Relaxed structures from a DFT study of interstitial H at the I2 stacking fault on (0001) in GaN (P63mc)

They can include metastable forms and reference structures, such as a clean host or a free molecule. Learned potentials proposed many of the starting structures, and made any amorphous part.

A guest at one site (Ga120HN120, charge +1), relaxed in r2SCAN:
241
Lattice="9.551 -5.5143 0 0 11.0286 0 -1.5918 -0.9191 25.9299" pbc="T T T"
H 0.966 0.559 1.579
N 4.773 -2.754 1.944
N 7.935 -2.733 1.942
N 6.365 0.016 1.94
N 0.116 0.068 1.895
N 4.775 2.757 1.944
N 7.98 2.774 1.935
N 0.001 5.512 1.944
N 3.195 5.506 1.94
N 6.391 5.525 1.935
N 1.6 8.239 1.942
N 3.17 -0.007 1.95
N 1.579 2.75 1.95
Ga 6.358 -3.664 2.595
Ga 4.786 -0.915 2.589
Ga 7.949 -0.893 2.592
Ga 3.188 1.841 2.602
Ga 6.365 1.844 2.588
Ga 1.6 4.603 2.589
Ga 4.779 4.592 2.588
Ga 7.906 4.566 2.604
Ga 0.005 7.339 2.595
Ga 3.201 7.332 2.592
Ga 1.68 -1.028 2.666
Ga -0.051 1.97 2.666
N 6.372 -3.669 4.54
N 4.782 -0.913 4.537
N 7.963 -0.913 4.54
N 3.189 1.842 4.545
N 6.378 1.849 4.534
N 1.6 4.599 4.537
N 4.789 4.6 4.534
N 7.984 4.61 4.519
N 0.007 7.354 4.54
N 3.19 7.353 4.54
N 1.604 -0.927 4.57
N -0.002 1.853 4.57
Ga 4.778 -2.751 5.191
Ga 7.947 -2.741 5.212
Ga 0.014 0.009 5.199
Ga 3.202 0.008 5.204
Ga 6.373 0.009 5.19
Ga 1.607 2.77 5.204
Ga 4.785 2.763 5.19
Ga 7.971 2.758 5.189
Ga 0.006 5.514 5.191
Ga 3.194 5.516 5.19
Ga 6.373 5.525 5.189
Ga 1.599 8.254 5.212
N 4.78 -2.753 7.135
N 7.961 -2.751 7.146
N 0.006 0.005 7.135
N 3.19 0.004 7.141
N 6.372 0.006 7.133
N 1.598 2.762 7.141
N 4.781 2.761 7.132
N 7.966 2.765 7.129
N 0.005 5.517 7.135
N 3.191 5.517 7.133
N 6.377 5.517 7.129
N 1.597 8.271 7.146
Ga 6.369 -3.674 7.788
Ga 1.598 -0.917 7.788
Ga 4.783 -0.916 7.787
Ga 7.963 -0.911 7.789
Ga 0.005 1.844 7.788
Ga 3.191 1.843 7.788
Ga 6.373 1.844 7.783
Ga 1.598 4.601 7.787
Ga 4.782 4.598 7.783
Ga 7.965 4.6 7.786
Ga 0.003 7.354 7.788
Ga 3.192 7.353 7.789
N 6.37 -3.675 9.73
N 1.595 -0.916 9.731
N 4.78 -0.917 9.731
N 7.962 -0.915 9.731
N 0.004 1.841 9.731
N 3.188 1.841 9.731
N 6.372 1.842 9.727
N 1.596 4.599 9.731
N 4.78 4.598 9.727
N 7.963 4.598 9.729
N 0.002 7.355 9.73
N 3.188 7.354 9.731
Ga 4.779 -2.755 10.376
Ga 7.962 -2.754 10.374
Ga 0.004 0.003 10.375
Ga 3.188 0.003 10.374
Ga 6.371 0.004 10.375
Ga 1.595 2.76 10.374
Ga 4.78 2.76 10.374
Ga 7.962 2.76 10.375
Ga 0.003 5.517 10.376
Ga 3.188 5.516 10.375
Ga 6.371 5.516 10.375
Ga 1.595 8.273 10.374
N 4.777 -2.756 12.323
N 7.96 -2.756 12.322
N 0.001 0.001 12.323
N 3.185 0.002 12.323
N 6.369 0.002 12.323
N 1.593 2.759 12.323
N 4.777 2.759 12.322
N 7.96 2.759 12.323
N 0.002 5.516 12.323
N 3.186 5.516 12.323
N 6.369 5.516 12.323
N 1.593 8.273 12.322
Ga 7.96 -4.594 12.966
Ga 3.185 -1.837 12.966
Ga 6.369 -1.836 12.966
Ga 1.593 0.92 12.966
Ga 4.777 0.921 12.965
Ga 7.96 0.921 12.966
Ga 0.001 3.677 12.966
Ga 3.185 3.677 12.966
Ga 6.369 3.678 12.966
Ga 1.593 6.435 12.966
Ga 4.777 6.435 12.966
Ga 0.001 9.192 12.966
N 7.958 -4.595 14.917
N 3.183 -1.838 14.917
N 6.367 -1.838 14.917
N 1.591 0.919 14.917
N 4.775 0.92 14.917
N 7.959 0.92 14.917
N -0.001 3.676 14.917
N 3.183 3.676 14.917
N 6.367 3.677 14.917
N 1.591 6.434 14.917
N 4.775 6.434 14.917
N -0.001 9.191 14.917
Ga 6.367 -3.676 15.558
Ga 1.591 -0.919 15.558
Ga 4.774 -0.919 15.557
Ga 7.958 -0.919 15.557
Ga -0.001 1.838 15.558
Ga 3.183 1.838 15.557
Ga 6.366 1.838 15.558
Ga 1.591 4.595 15.557
Ga 4.774 4.595 15.558
Ga 7.958 4.595 15.558
Ga -0.001 7.353 15.558
Ga 3.183 7.353 15.557
N 6.365 -3.677 17.51
N 1.589 -0.92 17.511
N 4.773 -0.92 17.509
N 7.957 -0.92 17.509
N -0.003 1.837 17.511
N 3.181 1.837 17.509
N 6.364 1.837 17.511
N 1.589 4.594 17.509
N 4.773 4.594 17.511
N 7.956 4.594 17.511
N -0.003 7.352 17.51
N 3.181 7.352 17.509
Ga 7.956 -4.596 18.145
Ga 3.181 -1.839 18.144
Ga 6.364 -1.838 18.144
Ga 1.589 0.918 18.144
Ga 4.772 0.918 18.144
Ga 7.957 0.917 18.143
Ga -0.003 3.675 18.144
Ga 3.18 3.675 18.144
Ga 6.364 3.675 18.145
Ga 1.589 6.432 18.144
Ga 4.772 6.433 18.143
Ga -0.003 9.19 18.145
N 7.955 -4.597 20.103
N 3.179 -1.84 20.1
N 6.362 -1.839 20.099
N 1.587 0.917 20.1
N 4.769 0.916 20.099
N 7.955 0.916 20.098
N -0.005 3.674 20.1
N 3.177 3.673 20.099
N 6.362 3.674 20.102
N 1.588 6.431 20.099
N 4.77 6.433 20.098
N -0.004 9.188 20.103
Ga 6.361 -3.677 20.729
Ga 1.589 -0.92 20.73
Ga 4.77 -0.922 20.732
Ga 7.954 -0.922 20.732
Ga -0.003 1.837 20.73
Ga 3.178 1.836 20.733
Ga 6.362 1.832 20.726
Ga 1.586 4.593 20.732
Ga 4.767 4.595 20.726
Ga 7.954 4.593 20.731
Ga -0.004 7.348 20.729
Ga 3.178 7.351 20.732
N 6.358 -3.676 22.687
N 1.588 -0.921 22.69
N 4.769 -0.923 22.691
N 7.953 -0.923 22.69
N -0.004 1.837 22.69
N 3.176 1.835 22.692
N 6.36 1.828 22.685
N 1.585 4.592 22.691
N 4.762 4.595 22.685
N 7.951 4.591 22.696
N -0.005 7.345 22.687
N 3.177 7.35 22.69
Ga 7.951 -4.587 23.305
Ga 3.179 -1.842 23.321
Ga 6.361 -1.839 23.321
Ga 1.585 0.916 23.324
Ga 4.767 0.914 23.32
Ga 7.954 0.914 23.318
Ga -0.006 3.675 23.321
Ga 3.174 3.672 23.32
Ga 6.346 3.665 23.291
Ga 1.588 6.429 23.321
Ga 4.768 6.433 23.318
Ga 0.002 9.181 23.305
N 7.947 -4.597 25.273
N 3.176 -1.842 25.283
N 6.361 -1.84 25.281
N 1.581 0.914 25.288
N 4.766 0.915 25.281
N 7.954 0.915 25.28
N -0.008 3.673 25.283
N 3.175 3.672 25.281
N 6.331 3.656 25.26
N 1.587 6.43 25.281
N 4.769 6.432 25.28
N -0.008 9.182 25.273
Ga 7.914 4.57 25.767
Ga 6.356 -3.674 25.911
Ga 1.59 -0.926 25.911
Ga 4.769 -0.921 25.913
Ga 7.953 -0.923 25.916
Ga -0.008 1.841 25.911
Ga 3.176 1.834 25.916
Ga 6.36 1.822 25.904
Ga 1.586 4.592 25.913
Ga 4.757 4.598 25.904
Ga -0.004 7.343 25.911
Ga 3.177 7.35 25.916

A guest at one site (Ga120HN120, charge +1), relaxed in r2SCAN:
241
Lattice="9.551 -5.5143 0 0 11.0286 0 -1.5918 -0.9191 25.9299" pbc="T T T"
Ga 4.775 -2.758 0.004
Ga 7.959 -2.757 0.006
Ga 0 0 0.004
Ga 3.183 -0.005 0.004
Ga 6.367 -0.005 0.004
Ga 1.587 2.76 0.004
Ga 4.775 2.756 0.044
Ga 7.964 2.76 0.004
Ga -0.001 5.515 0.004
Ga 3.179 5.517 0.004
Ga 6.372 5.517 0.004
Ga 1.592 8.272 0.006
N 4.775 -2.756 1.947
N 7.959 -2.757 1.948
N -0.001 0 1.947
N 3.184 0.002 1.947
N 6.367 0.002 1.946
N 1.593 2.757 1.946
N 7.958 2.757 1.946
N 0 5.514 1.947
N 3.185 5.514 1.946
N 6.366 5.514 1.946
N 1.592 8.272 1.948
N 4.775 2.758 1.96
Ga 6.367 -3.675 2.597
Ga 1.591 -0.919 2.597
Ga 4.775 -0.919 2.597
Ga 7.96 -0.919 2.597
Ga -0.001 1.838 2.597
Ga 3.178 1.835 2.604
Ga 6.373 1.835 2.604
Ga 1.592 4.596 2.597
Ga 4.775 4.602 2.604
Ga 7.959 4.596 2.597
Ga 0.001 7.352 2.597
Ga 3.184 7.354 2.597
N 6.367 -3.676 4.542
N 1.592 -0.918 4.542
N 4.775 -0.918 4.542
N 7.959 -0.918 4.542
N 0 1.839 4.542
N 3.183 1.838 4.545
N 6.368 1.838 4.545
N 1.592 4.596 4.542
N 4.775 4.596 4.545
N 7.959 4.596 4.542
N 0 7.353 4.542
N 3.184 7.352 4.542
Ga 4.775 -2.757 5.188
Ga 7.959 -2.757 5.188
Ga 0 0.001 5.188
Ga 3.184 -0.001 5.19
Ga 6.367 -0.001 5.19
Ga 1.591 2.758 5.19
Ga 4.775 2.758 5.191
Ga 7.96 2.758 5.19
Ga 0 5.515 5.188
Ga 3.183 5.515 5.19
Ga 6.368 5.515 5.19
Ga 1.592 8.272 5.188
N 4.775 -2.757 7.135
N 7.959 -2.757 7.135
N 0 0.001 7.135
N 3.184 0 7.136
N 6.367 0 7.136
N 1.592 2.758 7.136
N 4.775 2.758 7.137
N 7.959 2.758 7.136
N 0 5.515 7.135
N 3.184 5.515 7.136
N 6.367 5.515 7.136
N 1.592 8.272 7.135
Ga 6.367 -3.675 7.778
Ga 1.592 -0.919 7.778
Ga 4.775 -0.919 7.779
Ga 7.959 -0.919 7.778
Ga 0 1.839 7.778
Ga 3.183 1.839 7.779
Ga 6.367 1.839 7.779
Ga 1.592 4.596 7.779
Ga 4.776 4.596 7.779
Ga 7.96 4.596 7.779
Ga 0 7.353 7.778
Ga 3.184 7.353 7.778
N 6.367 -3.675 9.729
N 1.592 -0.918 9.729
N 4.775 -0.918 9.729
N 7.959 -0.918 9.729
N 0 1.839 9.729
N 3.184 1.839 9.73
N 6.367 1.839 9.729
N 1.592 4.596 9.729
N 4.776 4.596 9.729
N 7.96 4.596 9.729
N 0 7.353 9.729
N 3.184 7.353 9.729
Ga 4.775 -2.757 10.366
Ga 7.959 -2.756 10.366
Ga 0.001 0.001 10.366
Ga 3.184 0.001 10.367
Ga 6.367 0.001 10.366
Ga 1.592 2.758 10.367
Ga 4.775 2.758 10.367
Ga 7.959 2.758 10.366
Ga 0 5.515 10.366
Ga 3.184 5.515 10.366
Ga 6.368 5.515 10.366
Ga 1.592 8.272 10.366
N 4.775 -2.757 12.322
N 7.959 -2.756 12.321
N 0.001 0.001 12.322
N 3.184 0.001 12.323
N 6.366 0.001 12.322
N 1.592 2.758 12.323
N 4.775 2.758 12.323
N 7.959 2.758 12.322
N -0.001 5.515 12.322
N 3.184 5.514 12.322
N 6.368 5.515 12.322
N 1.592 8.272 12.321
Ga 7.96 -4.594 12.957
Ga 3.184 -1.837 12.958
Ga 6.367 -1.837 12.957
Ga 1.592 0.92 12.959
Ga 4.775 0.92 12.959
Ga 7.959 0.92 12.957
Ga 0 3.677 12.958
Ga 3.184 3.676 12.959
Ga 6.367 3.677 12.958
Ga 1.592 6.434 12.957
Ga 4.776 6.434 12.957
Ga 0.001 9.192 12.957
N 7.96 -4.594 14.915
N 3.184 -1.836 14.917
N 6.366 -1.837 14.915
N 1.593 0.921 14.92
N 4.774 0.921 14.92
N 7.958 0.921 14.915
N 0.001 3.677 14.917
N 3.184 3.676 14.92
N 6.367 3.677 14.917
N 1.592 6.433 14.915
N 4.776 6.433 14.915
N 0.001 9.192 14.915
Ga 6.367 -3.675 15.547
Ga 7.959 -0.918 15.548
Ga 7.959 4.596 15.548
Ga 0 7.353 15.547
Ga 3.184 7.353 15.548
Ga 1.592 -0.918 15.551
Ga 4.776 -0.918 15.551
Ga 0 1.839 15.551
Ga 3.184 1.839 15.555
Ga 6.367 1.839 15.551
Ga 1.592 4.596 15.551
Ga 4.776 4.596 15.551
N 6.368 -3.675 17.505
N 1.591 -0.917 17.512
N 4.776 -0.917 17.512
N 7.96 -0.919 17.505
N 0.001 1.838 17.512
N 3.184 1.839 17.524
N 6.367 1.838 17.512
N 1.593 4.596 17.512
N 4.774 4.596 17.512
N 7.958 4.596 17.505
N 0 7.354 17.505
N 3.184 7.354 17.505
Ga 7.956 -4.596 18.135
Ga 3.184 -1.839 18.136
Ga 6.371 -1.839 18.135
Ga 1.587 0.917 18.138
Ga 4.78 0.917 18.138
Ga 7.962 0.918 18.135
Ga -0.002 3.678 18.136
Ga 3.184 3.683 18.137
Ga 6.369 3.678 18.136
Ga 1.592 6.438 18.135
Ga 4.775 6.438 18.135
Ga -0.003 9.19 18.135
N 7.958 -4.596 20.093
N 3.184 -1.839 20.095
N 6.37 -1.837 20.092
N 1.593 0.921 20.122
N 4.775 0.92 20.122
N 7.961 0.918 20.093
N -0.002 3.678 20.095
N 3.184 3.678 20.121
N 6.369 3.678 20.095
N 1.593 6.437 20.092
N 4.775 6.437 20.092
N -0.003 9.191 20.093
Ga 6.368 -3.675 20.726
Ga 1.59 -0.935 20.725
Ga 4.777 -0.935 20.725
Ga 7.957 -0.917 20.732
Ga -0.016 1.846 20.726
Ga 3.184 1.841 20.653
Ga 6.383 1.846 20.725
Ga 1.577 4.607 20.724
Ga 4.79 4.607 20.724
Ga 7.961 4.597 20.732
Ga 0 7.354 20.726
Ga 3.184 7.351 20.732
N 6.368 -3.676 22.68
N 1.583 -0.947 22.679
N 4.784 -0.947 22.679
N 7.96 -0.919 22.687
N -0.027 1.844 22.68
N 6.394 1.844 22.68
N 1.571 4.618 22.678
N 4.796 4.618 22.678
N 7.958 4.595 22.687
N -0.001 7.353 22.68
N 3.184 7.354 22.687
N 3.183 1.835 22.776
Ga 7.937 -4.601 23.335
Ga 6.384 -1.855 23.336
Ga 3.183 -1.844 23.34
Ga 1.464 0.844 23.324
Ga 4.904 0.843 23.323
Ga 7.982 0.913 23.335
Ga -0.006 3.679 23.34
Ga 6.373 3.679 23.34
Ga 3.183 3.834 23.321
Ga 1.585 6.458 23.335
Ga 4.783 6.458 23.335
Ga -0.017 9.174 23.336
H 3.187 1.859 23.801
N 7.959 -4.595 25.282
N 3.184 -1.837 25.283
N 6.368 -1.838 25.282
N 1.593 0.92 25.267
N 4.774 0.92 25.267
N 7.96 0.919 25.282
N 0 3.676 25.283
N 3.184 3.674 25.265
N 6.367 3.676 25.283
N 1.592 6.434 25.281
N 4.775 6.434 25.281
N -0.001 9.19 25.282

A guest at one site (Ga120HN120, charge +1), relaxed in r2SCAN:
241
Lattice="9.551 -5.5143 0 0 11.0286 0 -1.5918 -0.9191 25.9299" pbc="T T T"
N 0.003 -0.007 1.95
N 6.374 -0.007 1.95
N 4.78 -2.766 1.951
N 7.963 -2.763 1.951
N 3.189 -0.007 1.954
N 1.597 2.751 1.954
N 4.781 2.751 1.954
N 7.965 2.751 1.951
N 0.005 5.508 1.951
N 3.189 5.508 1.951
N 6.373 5.508 1.951
N 1.597 8.263 1.95
Ga 6.373 -3.683 2.583
Ga 1.593 -0.928 2.577
Ga 4.784 -0.928 2.577
Ga 7.965 -0.926 2.583
Ga 0.002 1.831 2.58
Ga 3.189 1.831 2.582
Ga 6.375 1.831 2.58
Ga 1.597 4.591 2.582
Ga 4.781 4.591 2.582
Ga 7.963 4.588 2.583
Ga 0.005 7.345 2.583
Ga 3.189 7.345 2.584
N 6.373 -3.685 4.542
N 1.591 -0.932 4.536
N 4.786 -0.932 4.536
N 7.965 -0.928 4.542
N 0.001 1.828 4.539
N 3.189 1.828 4.548
N 6.377 1.828 4.539
N 1.596 4.59 4.541
N 4.781 4.59 4.541
N 7.963 4.587 4.542
N 0.005 7.343 4.542
N 3.189 7.343 4.544
Ga 3.189 -0.026 5.142
Ga 4.781 -2.769 5.172
Ga 7.962 -2.765 5.173
Ga 0.003 -0.008 5.17
Ga 6.375 -0.008 5.17
Ga 7.966 2.75 5.173
Ga 1.587 2.753 5.156
Ga 4.791 2.753 5.156
Ga 0.003 5.507 5.173
Ga 3.189 5.505 5.175
Ga 6.374 5.507 5.173
Ga 1.596 8.259 5.171
N 4.781 -2.769 7.132
N 7.963 -2.765 7.133
N 0.004 -0.008 7.132
N 3.189 -0.044 7.111
N 6.373 -0.008 7.132
N 1.593 2.744 7.125
N 4.784 2.744 7.125
N 7.965 2.749 7.133
N 0.004 5.505 7.134
N 3.189 5.501 7.139
N 6.373 5.505 7.134
N 1.596 8.26 7.132
Ga 3.189 1.784 7.617
Ga 6.372 -3.685 7.765
Ga 1.587 -0.935 7.756
Ga 4.791 -0.935 7.756
Ga 7.964 -0.928 7.767
Ga -0.002 1.828 7.764
Ga 6.379 1.828 7.764
Ga 1.59 4.588 7.763
Ga 4.787 4.588 7.763
Ga 7.964 4.586 7.767
Ga 0.005 7.344 7.765
Ga 3.189 7.343 7.767
H 3.189 2.949 9.354
N 6.359 -3.672 9.722
N 1.602 -0.895 9.718
N 4.775 -0.895 9.718
N 7.967 -0.921 9.725
N -0.027 1.827 9.725
N 6.405 1.827 9.725
N 3.189 1.971 9.679
N 1.596 4.579 9.731
N 4.781 4.579 9.731
N 7.962 4.593 9.725
N 0.018 7.357 9.722
N 3.189 7.351 9.724
Ga 4.775 -2.757 10.367
Ga 7.937 -2.753 10.373
Ga 3.189 -0.061 10.387
Ga -0.009 -0.005 10.375
Ga 6.386 -0.005 10.375
Ga 1.458 2.778 10.446
Ga 4.919 2.778 10.446
Ga 7.991 2.761 10.373
Ga 0.001 5.523 10.369
Ga 3.189 5.518 10.378
Ga 6.376 5.523 10.369
Ga 1.602 8.271 10.367
N 7.961 -2.751 12.322
N 4.778 -2.746 12.316
N 0.004 0.004 12.322
N 3.189 0.03 12.305
N 6.373 0.004 12.322
N 7.967 2.764 12.322
N 0.005 5.522 12.32
N 3.189 5.519 12.322
N 6.372 5.522 12.32
N 1.6 8.283 12.316
N 1.585 2.764 12.352
N 4.792 2.764 12.352
Ga 7.963 -4.588 12.974
Ga 3.189 -1.832 12.971
Ga 6.37 -1.833 12.975
Ga 1.585 0.921 12.985
Ga 4.792 0.921 12.985
Ga 7.965 0.926 12.974
Ga -0.014 3.694 12.993
Ga 3.189 3.689 12.979
Ga 6.391 3.694 12.993
Ga 1.596 6.442 12.971
Ga 4.781 6.442 12.971
Ga 0.007 9.195 12.975
N 7.965 -4.59 14.919
N 3.189 -1.827 14.912
N 6.371 -1.833 14.919
N 1.597 0.923 14.922
N 4.78 0.923 14.922
N 7.963 0.924 14.919
N 0.002 3.684 14.929
N 3.189 3.682 14.92
N 6.375 3.684 14.929
N 1.597 6.44 14.916
N 4.78 6.44 14.916
N 0.006 9.196 14.919
Ga 6.373 -3.672 15.57
Ga 1.596 -0.916 15.573
Ga 4.781 -0.916 15.573
Ga 7.96 -0.912 15.576
Ga 0.003 1.843 15.574
Ga 3.188 1.844 15.573
Ga 6.374 1.843 15.574
Ga 1.597 4.603 15.572
Ga 4.78 4.603 15.572
Ga 7.968 4.602 15.576
Ga 0.004 7.357 15.57
Ga 3.188 7.359 15.566
N 6.372 -3.673 17.515
N 1.597 -0.916 17.516
N 4.78 -0.916 17.516
N 7.963 -0.915 17.518
N 0.005 1.841 17.516
N 3.188 1.842 17.516
N 6.372 1.841 17.516
N 1.597 4.599 17.515
N 4.78 4.599 17.515
N 7.965 4.599 17.518
N 0.005 7.356 17.515
N 3.188 7.357 17.511
Ga 7.964 -4.592 18.163
Ga 3.189 -1.835 18.162
Ga 6.372 -1.836 18.162
Ga 1.597 0.922 18.162
Ga 4.78 0.922 18.162
Ga 7.964 0.923 18.163
Ga 0.005 3.68 18.161
Ga 3.189 3.68 18.162
Ga 6.372 3.68 18.161
Ga 1.597 6.437 18.16
Ga 4.78 6.437 18.16
Ga 0.005 9.193 18.162
N 7.964 -4.594 20.109
N 3.189 -1.837 20.108
N 6.372 -1.837 20.108
N 1.597 0.92 20.108
N 4.78 0.92 20.108
N 7.964 0.92 20.109
N 0.005 3.677 20.108
N 3.189 3.677 20.108
N 6.372 3.677 20.108
N 1.597 6.435 20.107
N 4.78 6.435 20.107
N 0.005 9.191 20.109
Ga 7.964 -0.918 20.75
Ga 1.597 4.596 20.75
Ga 4.78 4.596 20.75
Ga 6.372 -3.676 20.75
Ga 1.597 -0.918 20.751
Ga 4.78 -0.918 20.751
Ga 0.005 1.839 20.75
Ga 3.189 1.839 20.75
Ga 6.372 1.839 20.75
Ga 7.964 4.596 20.75
Ga 0.005 7.353 20.75
Ga 3.189 7.353 20.75
N 6.372 -3.678 22.7
N 1.597 -0.92 22.7
N 4.78 -0.921 22.7
N 7.964 -0.921 22.7
N 0.005 1.837 22.7
N 3.188 1.837 22.7
N 6.372 1.837 22.7
N 1.597 4.594 22.699
N 4.78 4.594 22.699
N 7.964 4.594 22.7
N 0.005 7.351 22.7
N 3.189 7.351 22.7
Ga 7.964 -4.597 23.338
Ga 3.189 -1.84 23.338
Ga 6.372 -1.84 23.338
Ga 1.597 0.917 23.339
Ga 4.78 0.918 23.338
Ga 7.964 0.917 23.338
Ga 0.005 3.674 23.338
Ga 3.189 3.674 23.338
Ga 6.372 3.674 23.337
Ga 1.597 6.431 23.338
Ga 4.78 6.431 23.338
Ga 0.005 9.189 23.338
N 7.964 -4.599 25.291
N 3.189 -1.842 25.292
N 6.373 -1.842 25.29
N 1.597 0.915 25.292
N 4.78 0.915 25.291
N 7.964 0.915 25.29
N 0.005 3.672 25.291
N 3.189 3.672 25.291
N 6.372 3.672 25.29
N 1.597 6.429 25.29
N 4.781 6.429 25.29
N 0.005 9.186 25.291
Ga 6.372 -3.68 25.925
Ga 1.597 -0.924 25.926
Ga 4.781 -0.923 25.924
Ga 0.005 1.834 25.926
Ga 3.189 1.834 25.926
Ga 6.373 1.834 25.925
Ga -1.587 4.591 25.925
Ga 1.597 4.591 25.925
Ga 4.781 4.591 25.925
Ga 0.005 7.347 25.925
Ga 3.189 7.347 25.925
Ga -1.588 10.105 25.924
